Relaxed point defects in InAl3N4 (Pmn21)

Each is one defect in a periodic cell, named by the atoms that it adds and removes. Nearby atoms may have rearranged, and its site needn't be the most stable one. Unless it was free, the lattice is the bulk crystal's, which may come from another functional.

In in place of one N atom (Al24In9N31, charge +3, atomic moments summing to 0.6 μB), loosely relaxed in r2SCAN:
64
Lattice="6.4171 5.5466 -5.1783 6.4171 -5.5466 -5.1783 -6.4171 5.5466 -5.1783" pbc="T T T"
N 6.407 4.712 -13.457
Al 4.824 3.694 -12.93
Al 8.009 3.687 -12.939
In 3.2 6.446 -12.93
N 8.189 3.578 -11.052
N 6.409 1.112 -11.026
N 1.751 3.672 -11.017
N 4.713 3.654 -11.025
N 1.812 9.124 -11.042
N 9.574 0.847 -10.795
N 3.23 0.912 -10.724
N 3.154 6.419 -10.734
Al 1.722 1.953 -10.402
Al 8.001 1.845 -10.342
Al 4.84 1.885 -10.326
Al 3.231 4.569 -10.321
In -0.007 4.659 -10.333
Al 1.575 7.396 -10.324
In 6.49 4.499 -10.188
Al -0.063 0.905 -8.946
N -1.526 1.953 -8.554
N 7.887 1.921 -8.459
N 1.444 7.488 -8.452
N 3.202 -1.12 -8.44
N 9.617 -1.135 -8.448
N 1.425 1.908 -8.434
N 4.949 1.923 -8.448
N 3.189 4.398 -8.436
N -1.459 7.487 -8.435
N 6.421 -0.875 -8.16
N -0.005 4.662 -8.146
N 6.411 4.654 -8.017
Al 6.422 0.994 -7.754
Al -1.611 3.683 -7.763
Al 1.585 3.686 -7.756
In 3.147 6.425 -7.774
Al 4.819 -1.827 -7.742
Al 8.013 -1.823 -7.702
In 3.228 0.898 -7.748
Al 4.764 3.636 -7.745
Al 8.068 3.635 -7.741
In -3.127 6.401 -7.691
Al 0 6.54 -7.731
In 0.094 1.294 -6.484
N 4.675 -1.878 -5.885
N 6.428 1.131 -5.864
N 4.586 3.555 -5.867
N -1.78 3.685 -5.86
N 1.705 3.532 -5.84
N 6.403 -4.446 -5.681
N 3.302 0.854 -5.555
In 6.406 4.409 -5.403
Al 4.634 -3.597 -5.272
Al 3.205 -0.996 -5.156
In -0.016 4.649 -5.151
Al 3.196 4.568 -5.154
Al 4.867 1.839 -5.138
Al -3.233 4.613 -5.132
Al -1.925 2.04 -5.019
Al 2.023 1.982 -4.872
N 3.207 -1.128 -3.27
N -1.476 1.929 -3.215
N 1.502 1.922 -3.124
Al -0.004 0.993 -2.512

In in place of one N atom (Al24In9N31, charge +1, atomic moments summing to 0.6 μB), loosely relaxed in r2SCAN:
64
Lattice="6.4171 5.5466 -5.1783 6.4171 -5.5466 -5.1783 -6.4171 5.5466 -5.1783" pbc="T T T"
N 6.42 4.786 -13.393
Al 4.832 3.71 -12.9
Al 8.017 3.702 -12.907
In 3.27 6.475 -12.889
N 1.757 3.689 -11.075
N 6.419 1.093 -11.001
N 8.234 3.504 -11.041
N 4.683 3.58 -11.013
N 1.793 9.13 -10.994
N 9.605 0.829 -10.824
N 3.223 0.888 -10.787
N 3.062 6.412 -10.691
Al 1.742 1.967 -10.454
Al 4.816 1.84 -10.327
Al 8.043 1.799 -10.332
Al 3.233 4.56 -10.321
In 0.004 4.652 -10.345
Al 1.537 7.41 -10.299
In 6.508 4.361 -10.064
Al -0.043 1.072 -8.834
N -1.589 2.04 -8.669
N 1.525 1.994 -8.587
N 3.192 -1.089 -8.437
N 9.647 -1.095 -8.43
N 4.941 1.92 -8.441
N 7.904 1.918 -8.44
N 3.207 4.404 -8.431
N -1.436 7.508 -8.421
N 1.426 7.509 -8.43
N 6.425 -0.865 -8.192
N 0.001 4.674 -8.147
N 6.417 4.622 -7.899
Al 4.819 -1.811 -7.776
Al 8.026 -1.813 -7.755
Al 6.422 0.993 -7.754
Al -1.606 3.68 -7.759
In -3.15 6.438 -7.763
In 3.149 6.433 -7.802
In 3.173 0.926 -7.721
Al 4.76 3.63 -7.698
Al 8.083 3.63 -7.687
Al 1.592 3.668 -7.742
Al 0 6.547 -7.709
In -0.051 0.892 -6.32
N 4.681 -1.848 -5.927
N 6.413 1.134 -5.864
N -1.808 3.689 -5.862
N 1.771 3.596 -5.841
N 4.619 3.568 -5.825
N 6.41 -4.399 -5.693
N 3.34 0.857 -5.533
In 6.408 4.516 -5.385
Al 4.642 -3.582 -5.328
Al 3.205 -0.998 -5.156
In -0.003 4.593 -5.19
Al 4.865 1.855 -5.12
Al -1.91 1.987 -5.096
Al -3.236 4.615 -5.132
Al 3.215 4.565 -5.137
Al 1.873 1.898 -5.036
N 3.199 -1.117 -3.26
N -1.485 1.944 -3.243
N 1.49 1.944 -3.198
Al -0.002 0.998 -2.558

In in place of one N atom (Al24In9N31, charge +5, atomic moments summing to 0.6 μB), loosely relaxed in r2SCAN:
64
Lattice="6.4171 5.5466 -5.1783 6.4171 -5.5466 -5.1783 -6.4171 5.5466 -5.1783" pbc="T T T"
N 6.411 4.652 -13.437
Al 4.798 3.701 -12.964
Al 8.023 3.694 -12.969
N 6.413 1.141 -11.054
N 4.676 3.643 -11.094
N 8.147 3.643 -11.098
N 1.814 9.173 -11.141
N 1.76 3.649 -11.037
N 3.22 6.462 -10.803
N 3.2 0.911 -10.734
N 9.63 0.917 -10.736
Al 4.779 1.922 -10.368
Al 8.049 1.924 -10.368
Al 3.234 4.588 -10.365
In 6.414 4.657 -10.411
Al 1.633 7.449 -10.372
Al 1.613 1.911 -10.338
N 3.22 -1.179 -8.5
N 9.604 -1.16 -8.491
N 4.939 1.969 -8.479
N 7.89 1.97 -8.48
N 3.356 4.48 -8.5
N -1.51 7.496 -8.494
N 1.499 7.487 -8.491
N -1.464 2.008 -8.407
N 1.491 2.005 -8.389
N 6.425 4.762 -8.221
N 6.41 -0.84 -8.089
Al 4.8 -1.908 -7.753
In 3.313 0.75 -7.796
In 9.527 0.777 -7.783
Al 6.416 1.071 -7.757
In 0.058 3.701 -7.754
Al 4.966 3.748 -7.843
Al 7.882 3.741 -7.826
In 3.22 6.469 -7.752
Al 8.025 -1.898 -7.749
Al 0.005 0.908 -7.746
In -3.229 6.479 -7.748
Al -0.007 6.878 -7.709
Al -2.469 3.315 -7.515
Al 2.562 3.267 -7.451
N 4.555 3.618 -5.985
N 4.644 -1.895 -5.864
N -0.006 1.14 -5.888
N 6.41 1.228 -5.872
N -1.684 3.654 -5.898
N 1.668 3.656 -5.895
N 6.416 -4.382 -5.824
N 3.183 0.919 -5.635
In 6.41 -0.83 -5.495
In 6.403 4.645 -5.264
Al 4.803 -3.634 -5.171
Al 3.169 -0.957 -5.195
Al 4.77 1.9 -5.196
Al -3.22 4.616 -5.17
Al 3.199 4.63 -5.159
Al -1.584 1.841 -5.141
Al 1.568 1.84 -5.136
In -0.013 4.746 -5.026
N 3.055 -1.054 -3.329
N -1.464 1.941 -3.28
N 1.459 1.949 -3.277
Al -0.001 1.043 -2.561

In in place of one N atom (Al24In9N31, charge -1, atomic moments summing to 0.6 μB), loosely relaxed in r2SCAN:
64
Lattice="6.4171 5.5466 -5.1783 6.4171 -5.5466 -5.1783 -6.4171 5.5466 -5.1783" pbc="T T T"
N 6.415 4.732 -13.317
Al 4.778 3.798 -12.914
Al 8.052 3.799 -12.914
N 1.825 3.542 -11.182
N 4.675 3.656 -11.049
N 8.155 3.656 -11.049
N 1.713 9.186 -11.038
N 6.415 1.276 -10.92
N 3.23 0.868 -10.771
N 9.6 0.867 -10.771
N 3.154 6.392 -10.721
Al 1.628 1.872 -10.361
Al 4.768 1.919 -10.314
Al 8.063 1.92 -10.314
Al 3.175 4.524 -10.338
In 6.415 4.644 -10.335
Al 1.567 7.432 -10.347
In -0.002 10.205 -10.313
N 3.214 -1.09 -8.461
N 9.616 -1.091 -8.462
N 4.942 1.933 -8.457
N 7.888 1.933 -8.457
N 3.385 4.37 -8.469
N -1.498 7.658 -8.471
N 1.494 7.659 -8.471
N -1.547 1.863 -8.446
N 1.543 1.863 -8.446
N 6.415 -0.917 -8.253
In -0.003 4.747 -8.274
N 6.415 4.67 -8.155
Al 4.786 -1.938 -7.859
Al 8.044 -1.938 -7.859
Al 6.415 0.984 -7.857
In -3.103 6.393 -7.787
In 3.099 6.393 -7.787
In 3.277 0.868 -7.72
In 9.553 0.867 -7.721
Al -0.002 1.053 -7.738
Al 4.905 3.66 -7.726
Al 7.925 3.66 -7.726
Al -1.952 3.522 -7.649
Al 1.947 3.523 -7.65
Al -0.001 7.029 -7.599
N 4.588 -2.004 -6.004
N 6.415 1.215 -5.996
N 4.701 3.639 -5.86
N 6.415 -4.413 -5.829
N -0.002 1.136 -5.842
N -1.86 3.519 -5.759
N 1.857 3.519 -5.76
In 6.416 -0.935 -5.587
N 3.26 0.846 -5.542
In -0.002 4.626 -5.423
Al 4.786 -3.675 -5.183
Al 3.239 -1.023 -5.16
Al 4.847 1.885 -5.168
Al -1.637 1.801 -5.114
Al 1.634 1.802 -5.114
Al -3.248 4.564 -5.143
Al 3.245 4.564 -5.143
N 3.028 -1.177 -3.291
N -1.493 1.836 -3.259
N 1.49 1.836 -3.259
Al -0.002 0.968 -2.546

In in place of one N atom (Al24In9N31, charge -3, atomic moments summing to 0.7 μB), loosely relaxed in r2SCAN:
64
Lattice="6.4171 5.5466 -5.1783 6.4171 -5.5466 -5.1783 -6.4171 5.5466 -5.1783" pbc="T T T"
N 6.417 4.724 -13.3
Al 4.763 3.81 -12.911
Al 8.07 3.811 -12.911
N 1.84 3.483 -11.153
N 4.643 3.681 -11.05
N 8.191 3.681 -11.05
N 1.715 9.199 -11.052
N 6.416 1.453 -11.019
N 3.253 0.839 -10.795
N 9.581 0.839 -10.795
N 3.131 6.357 -10.715
Al 1.641 1.815 -10.37
In 6.417 4.603 -10.36
Al 1.569 7.445 -10.356
Al 4.783 1.922 -10.347
Al 8.05 1.921 -10.347
Al 3.147 4.498 -10.323
In 0 10.18 -10.299
N 3.252 -1.108 -8.467
N 9.581 -1.109 -8.468
N -1.566 1.758 -8.473
N 1.566 1.757 -8.472
N 4.956 1.917 -8.48
N 7.877 1.917 -8.48
N 3.362 4.318 -8.47
N -1.519 7.724 -8.51
N 1.518 7.725 -8.511
In 0.001 4.761 -8.254
N 6.417 4.643 -8.175
N 6.417 -0.954 -8.013
Al 4.797 -1.979 -7.821
Al 8.036 -1.979 -7.821
Al 6.417 0.958 -7.845
In -3.017 6.345 -7.809
In 3.016 6.344 -7.809
In 3.312 0.843 -7.715
In 9.522 0.843 -7.717
Al 0 1.034 -7.742
Al -1.886 3.444 -7.685
Al 1.887 3.443 -7.686
Al 4.895 3.641 -7.736
Al 7.939 3.641 -7.736
Al 0 7.028 -7.702
N 4.577 -2.063 -5.975
N 6.417 1.259 -6.001
N 4.703 3.652 -5.873
N 6.417 -4.448 -5.848
N 0 1.105 -5.84
N -1.914 3.427 -5.813
N 1.916 3.426 -5.815
In 6.417 -0.942 -5.594
N 3.287 0.811 -5.535
In 0.001 4.646 -5.485
Al 4.776 -3.731 -5.192
Al 4.849 1.898 -5.177
Al -3.211 4.533 -5.16
Al 3.211 4.533 -5.16
Al 3.27 -1.049 -5.144
Al -1.649 1.768 -5.114
Al 1.648 1.768 -5.114
N 3.055 -1.229 -3.291
N -1.51 1.794 -3.257
N 1.509 1.794 -3.257
Al 0 0.94 -2.56
